Relaxed structures: Cmcm ZrSi2(010) on Pnma SrGd2O4(001)

8 cells of ZrSi2(010) on 3 of SrGd2O4(001), with [10-1] along [100]; the film is strained by −0.3% and −3.2% in the plane and +1.7% along its normal. The learned potential PET-MAD placed the film on the substrate, for up to three pairs of terminations. DFT then relaxed up to 6 Å on each side of the interface, with the rest of the substrate held and the rest of the film rigid, and the same atoms of each slab alone.

The interface (48 Gd, 96 O, 64 Si, 24 Sr and 32 Zr atoms), relaxed in r2SCAN+rVV10:
264
Lattice="0 10.0542 0 -10.3514 0 0 0 0 51.2" pbc="T T F"
O -9.487 5.298 6.841
O -6.037 5.298 6.841
O -2.586 5.298 6.841
O -7.763 2.175 7.47
O -4.312 2.175 7.47
O -0.862 2.175 7.47
Sr -9.488 7.497 7.6
Sr -6.038 7.497 7.6
Sr -2.587 7.497 7.6
Gd -7.762 4.376 7.766
Gd -4.312 4.376 7.766
Gd -0.862 4.376 7.766
Gd -9.488 0.983 7.966
Gd -6.038 0.983 7.966
Gd -2.587 0.983 7.966
O -7.764 9.358 8.062
O -4.313 9.358 8.062
O -0.863 9.358 8.062
O -7.763 6.479 9.084
O -4.313 6.479 9.084
O -0.862 6.479 9.084
O -9.489 3.813 9.451
O -6.039 3.813 9.451
O -2.589 3.813 9.451
O -9.489 0.709 10.101
O -6.038 0.709 10.101
O -2.588 0.709 10.101
Gd -9.489 5.779 10.532
Gd -6.038 5.779 10.532
Gd -2.588 5.779 10.532
Gd -7.763 9.222 10.487
Gd -4.313 9.222 10.487
Gd -0.862 9.222 10.487
Sr -7.764 2.591 10.867
Sr -4.314 2.591 10.867
Sr -0.863 2.591 10.867
O -9.489 7.955 11.295
O -6.038 7.955 11.295
O -2.588 7.955 11.295
O -7.763 5.135 11.733
O -4.313 5.135 11.733
O -0.863 5.135 11.733
O -7.763 0.107 12.53
O -4.313 0.107 12.53
O -0.863 0.107 12.53
O -9.489 2.873 12.975
O -6.038 2.873 12.975
O -2.588 2.873 12.975
Sr -7.763 7.541 13.336
Sr -4.313 7.541 13.336
Sr -0.863 7.541 13.336
Gd -9.489 0.748 13.778
Gd -6.038 0.748 13.778
Gd -2.588 0.748 13.778
Gd -7.763 4.195 13.8
Gd -4.313 4.195 13.8
Gd -0.863 4.195 13.8
O -9.489 5.755 14.175
O -6.038 5.755 14.175
O -2.588 5.755 14.175
O -9.489 8.743 14.91
O -6.038 8.743 14.91
O -2.588 8.743 14.91
O -7.763 1.311 15.342
O -4.313 1.311 15.342
O -0.863 1.311 15.342
O -7.763 4.299 16.077
O -4.313 4.299 16.077
O -0.863 4.299 16.077
Gd -9.489 5.859 16.452
Gd -6.038 5.859 16.452
Gd -2.588 5.859 16.452
Gd -7.763 9.307 16.474
Gd -4.313 9.307 16.474
Gd -0.863 9.307 16.474
Sr -9.489 2.513 16.916
Sr -6.038 2.513 16.916
Sr -2.588 2.513 16.916
O -7.763 7.181 17.277
O -4.313 7.181 17.277
O -0.863 7.181 17.277
O -9.489 9.947 17.723
O -6.038 9.947 17.723
O -2.588 9.947 17.723
O -9.489 4.92 18.52
O -6.038 4.92 18.52
O -2.588 4.92 18.52
O -7.763 2.154 18.965
O -4.313 2.154 18.965
O -0.863 2.154 18.965
Sr -9.489 7.54 19.326
Sr -6.038 7.54 19.326
Sr -2.588 7.54 19.326
Gd -9.489 0.832 19.79
Gd -6.038 0.832 19.79
Gd -2.588 0.832 19.79
Gd -7.763 4.28 19.768
Gd -4.313 4.28 19.768
Gd -0.863 4.28 19.768
O -7.763 9.326 20.166
O -4.313 9.326 20.166
O -0.863 9.326 20.166
O -7.763 6.338 20.9
O -4.313 6.338 20.9
O -0.863 6.338 20.9
O -9.489 3.716 21.333
O -6.038 3.716 21.333
O -2.588 3.716 21.333
O -9.489 0.728 22.067
O -6.038 0.728 22.067
O -2.588 0.728 22.067
Gd -7.763 9.222 22.443
Gd -4.313 9.222 22.443
Gd -0.863 9.222 22.443
Gd -9.489 5.775 22.464
Gd -6.038 5.775 22.464
Gd -2.588 5.775 22.464
Sr -7.763 2.514 22.907
Sr -4.313 2.514 22.907
Sr -0.863 2.514 22.907
O -9.489 7.9 23.267
O -6.038 7.9 23.267
O -2.588 7.9 23.267
O -7.763 5.135 23.713
O -4.313 5.135 23.713
O -0.863 5.135 23.713
O -7.702 0.088 24.51
O -4.37 0.087 24.512
O -0.862 0.105 24.485
O -9.463 2.896 24.957
O -6.036 2.853 24.986
O -2.605 2.893 24.96
Sr -0.857 7.513 25.441
Sr -7.747 7.582 25.354
Sr -4.323 7.585 25.358
Gd -9.457 0.735 25.67
Gd -2.616 0.732 25.673
Gd -0.857 4.194 25.74
Gd -7.725 4.232 25.777
Gd -4.343 4.23 25.77
Gd -6.037 0.725 25.86
O -9.463 5.752 26.134
O -2.603 5.758 26.129
O -6.034 5.854 26.205
O -9.38 8.86 26.88
O -2.691 8.863 26.892
O -6.038 8.732 27.102
O -0.855 1.314 27.155
O -7.756 1.292 27.359
O -4.32 1.286 27.363
O -7.672 4.354 28.024
O -4.388 4.352 28.007
O -0.86 4.251 28.056
O -0.853 7.175 28.292
Gd -0.858 9.352 28.298
Gd -9.499 5.851 28.391
Gd -2.566 5.854 28.376
Gd -6.027 5.999 28.507
Sr -9.519 2.482 28.605
Sr -2.544 2.471 28.597
Gd -7.86 9.335 28.62
Gd -4.222 9.342 28.638
Sr -6.034 2.513 28.902
O -7.92 7.17 29.306
O -4.143 7.176 29.292
O -6.056 9.999 29.743
O -2.345 0.242 29.755
O -9.716 0.263 29.761
Si -3.537 4.244 30.99
Si -8.609 4.257 31.061
Zr -3.579 6.836 31.537
Zr -8.493 6.858 31.544
Zr -0.897 9.647 31.506
Zr -0.907 4.373 31.646
Zr -6.069 9.449 31.743
Zr -8.69 1.774 31.806
Zr -3.435 1.786 31.806
Zr -6.051 4.319 31.876
Si -0.863 6.946 32.102
Si -3.505 9.33 32.444
Si -6.051 1.858 32.539
Si -6.046 6.845 32.492
Si -8.659 9.318 32.466
Si -0.869 1.946 32.57
Si -9.799 5.558 33.635
Si -2.34 3.255 33.785
Si -4.582 5.524 33.797
Si -2.113 8.122 33.832
Si -7.495 3.183 33.858
Si -9.945 0.556 34.001
Si -4.754 0.554 34.031
Si -7.335 8.131 34.01
Zr -7.359 0.604 34.808
Zr -2.167 0.611 34.791
Zr -10.01 3.114 34.811
Zr -4.825 3.09 34.838
Zr -7.294 5.627 34.822
Zr -2.078 5.657 34.793
Zr -9.921 8.074 34.766
Zr -4.714 8.078 34.785
Si -8.635 1.844 36.962
Si -6.046 1.844 36.962
Si -3.459 1.844 36.962
Si -0.87 1.844 36.962
Si -8.633 4.358 36.962
Si -6.047 4.358 36.962
Si -3.458 4.358 36.962
Si -0.871 4.358 36.962
Si -8.635 6.871 36.962
Si -6.046 6.871 36.962
Si -3.459 6.871 36.962
Si -0.87 6.871 36.962
Si -8.633 9.385 36.962
Si -6.047 9.385 36.962
Si -3.458 9.385 36.962
Si -0.871 9.385 36.962
Zr -9.93 0.588 39.119
Zr -4.754 0.588 39.119
Zr -7.342 3.101 39.119
Zr -2.167 3.101 39.119
Zr -9.93 5.615 39.119
Zr -4.754 5.615 39.119
Zr -7.342 8.128 39.119
Zr -2.167 8.128 39.119
Si -7.341 0.587 39.955
Si -2.166 0.587 39.955
Si -9.929 3.1 39.955
Si -4.753 3.1 39.955
Si -7.341 5.614 39.955
Si -2.166 5.614 39.955
Si -9.929 8.127 39.955
Si -4.753 8.127 39.955
Si -8.633 1.843 41.508
Si -3.457 1.843 41.508
Si -6.045 4.357 41.508
Si -0.87 4.357 41.508
Si -8.633 6.87 41.508
Si -3.457 6.87 41.508
Si -6.045 9.384 41.508
Si -0.87 9.384 41.508
Zr -6.046 1.843 42.288
Zr -0.871 1.843 42.288
Zr -8.634 4.356 42.288
Zr -3.458 4.356 42.288
Zr -6.046 6.87 42.288
Zr -0.871 6.87 42.288
Zr -8.634 9.383 42.288
Zr -3.458 9.383 42.288
Si -9.93 0.588 44.485
Si -7.334 0.583 44.485
Si -4.754 0.588 44.485
Si -2.158 0.583 44.485
Si -9.922 3.097 44.485
Si -7.342 3.101 44.485
Si -4.746 3.097 44.485
Si -2.166 3.101 44.485
Si -9.93 5.615 44.485
Si -7.334 5.61 44.485
Si -4.754 5.615 44.485
Si -2.158 5.61 44.485
Si -9.922 8.124 44.485
Si -7.342 8.128 44.485
Si -4.746 8.124 44.485
Si -2.166 8.128 44.485

The strained slab of Cmcm ZrSi2(010) alone (64 Si and 32 Zr atoms), relaxed in r2SCAN+rVV10:
96
Lattice="0 10.0542 0 -10.3514 0 0 0 0 26.88" pbc="T T F"
Si -8.595 4.36 6.76
Si -3.42 4.36 6.8
Si -3.419 9.387 6.807
Si -8.595 9.387 6.854
Zr -3.418 1.847 7.613
Zr -8.594 1.86 7.614
Zr -6.012 4.36 7.554
Zr -0.827 4.36 7.554
Zr -8.596 6.861 7.614
Zr -3.42 6.873 7.612
Zr -6.001 9.387 7.568
Zr -0.837 9.387 7.568
Si -6.005 1.849 8.409
Si -0.829 1.849 8.407
Si -6.009 6.872 8.406
Si -0.834 6.872 8.409
Si -9.761 0.455 9.644
Si -4.586 0.456 9.65
Si -2.248 3.24 9.645
Si -4.591 5.481 9.644
Si -7.429 8.266 9.644
Si -2.252 8.265 9.649
Si -7.421 3.239 9.65
Si -9.768 5.482 9.65
Zr -7.239 0.654 10.68
Zr -2.063 0.655 10.68
Zr -9.948 3.04 10.681
Zr -4.772 3.04 10.681
Zr -7.242 5.681 10.681
Zr -2.066 5.68 10.681
Zr -9.951 8.066 10.68
Zr -4.775 8.065 10.68
Si -8.595 1.847 12.839
Si -6.006 1.847 12.839
Si -3.42 1.847 12.839
Si -0.83 1.847 12.839
Si -8.594 4.36 12.839
Si -6.007 4.36 12.839
Si -3.418 4.36 12.839
Si -0.832 4.36 12.839
Si -8.595 6.874 12.839
Si -6.006 6.874 12.839
Si -3.42 6.874 12.839
Si -0.83 6.874 12.839
Si -8.594 9.387 12.839
Si -6.007 9.387 12.839
Si -3.418 9.387 12.839
Si -0.832 9.387 12.839
Zr -9.891 0.59 14.996
Zr -4.715 0.59 14.996
Zr -7.303 3.103 14.996
Zr -2.127 3.103 14.996
Zr -9.891 5.617 14.996
Zr -4.715 5.617 14.996
Zr -7.303 8.131 14.996
Zr -2.127 8.131 14.996
Si -7.302 0.589 15.832
Si -2.126 0.589 15.832
Si -9.89 3.103 15.832
Si -4.714 3.103 15.832
Si -7.302 5.616 15.832
Si -2.126 5.616 15.832
Si -9.89 8.13 15.832
Si -4.714 8.13 15.832
Si -8.594 1.846 17.386
Si -3.418 1.846 17.386
Si -6.006 4.359 17.386
Si -0.83 4.359 17.386
Si -8.594 6.873 17.386
Si -3.418 6.873 17.386
Si -6.006 9.386 17.386
Si -0.83 9.386 17.386
Zr -6.007 1.845 18.165
Zr -0.831 1.845 18.165
Zr -8.595 4.359 18.165
Zr -3.419 4.359 18.165
Zr -6.007 6.872 18.165
Zr -0.831 6.872 18.165
Zr -8.595 9.386 18.165
Zr -3.419 9.386 18.165
Si -9.89 0.59 20.362
Si -7.295 0.586 20.362
Si -4.715 0.59 20.362
Si -2.119 0.586 20.362
Si -9.882 3.099 20.362
Si -7.302 3.104 20.362
Si -4.707 3.099 20.362
Si -2.127 3.104 20.362
Si -9.89 5.617 20.362
Si -7.295 5.613 20.362
Si -4.715 5.617 20.362
Si -2.119 5.613 20.362
Si -9.882 8.126 20.362
Si -7.302 8.131 20.362
Si -4.707 8.126 20.362
Si -2.127 8.131 20.362
